Relaxed point defects in MgHf3N4 (C2/m)

Each is one defect in a periodic cell, named by the atoms that it adds and removes. Nearby atoms may have rearranged, and its site needn't be the most stable one. Unless it was free, the lattice is the bulk crystal's, which may come from another functional.

One N vacancy (Hf27Mg9N35), relaxed in r2SCAN:
71
Lattice="0 -9.5251 0 -6.2606 4.7625 5.384 -9.5597 0 -5.4415" pbc="T T T"
Mg -9.552 -6.361 -5.436
Mg -9.552 -3.164 -5.436
Hf -7.216 -4.763 -4.099
N -8.617 -6.346 -3.441
N -8.617 -3.179 -3.441
Hf -10.064 -7.918 -2.72
Hf -4.796 -6.372 -2.722
Hf -10.036 -4.763 -2.741
Hf -4.796 -3.153 -2.722
Hf -10.064 -1.607 -2.72
Hf -4.823 0 -2.724
N -11.492 -6.345 -2.053
N -11.492 -3.18 -2.053
N -11.503 0 -2.054
N -6.193 -7.913 -2.011
N -6.222 -4.763 -2.039
N -6.193 -1.612 -2.011
Hf -7.641 -6.378 -1.385
Hf -12.904 -4.763 -1.37
Hf -7.641 -3.147 -1.385
Hf -12.897 -1.578 -1.368
Hf -7.644 0 -1.415
Hf -12.897 1.578 -1.368
Hf -2.358 -7.936 -1.328
Hf -2.351 -4.763 -1.329
Hf -2.358 -1.589 -1.328
N -3.814 -6.338 -0.7
N -9.083 -4.763 -0.718
N -14.37 -3.182 -0.748
N -3.814 -3.187 -0.7
N -9.117 -1.61 -0.685
N -14.388 0 -0.739
N -3.809 0 -0.703
N -9.117 1.61 -0.685
N -14.37 3.182 -0.748
Mg -10.543 -6.345 -0.038
Mg -5.28 -4.763 -0.024
Mg -10.543 -3.18 -0.038
Mg -5.275 -1.583 -0.02
Mg -10.54 0 -0.044
Mg -0.006 0 -0.003
Mg -5.275 1.583 -0.02
N -11.987 -4.763 0.623
N -1.455 -7.937 0.673
N -6.736 -6.351 0.663
N -1.463 -4.763 0.677
N -6.736 -3.174 0.663
N -11.99 -1.586 0.651
N -1.455 -1.588 0.673
N -6.73 0 0.669
N -11.99 1.586 0.651
Hf -2.912 -6.358 1.331
Hf -8.202 -4.763 1.297
Hf -13.44 -3.151 1.278
Hf -2.912 -3.167 1.331
Hf -8.185 -1.583 1.266
Hf -2.906 0 1.337
Hf -8.185 1.583 1.266
Hf -13.44 3.151 1.278
N -4.328 -4.763 1.998
N -9.592 -3.173 1.992
N -4.323 -1.584 1.993
N -9.585 0 2
N -4.323 1.584 1.993
N -9.592 3.173 1.992
Hf -5.757 -3.174 2.69
Hf -5.758 0 2.685
Hf -5.757 3.174 2.69
N -7.216 -4.763 3.35
N -7.216 -1.588 3.359
N -7.216 1.588 3.359
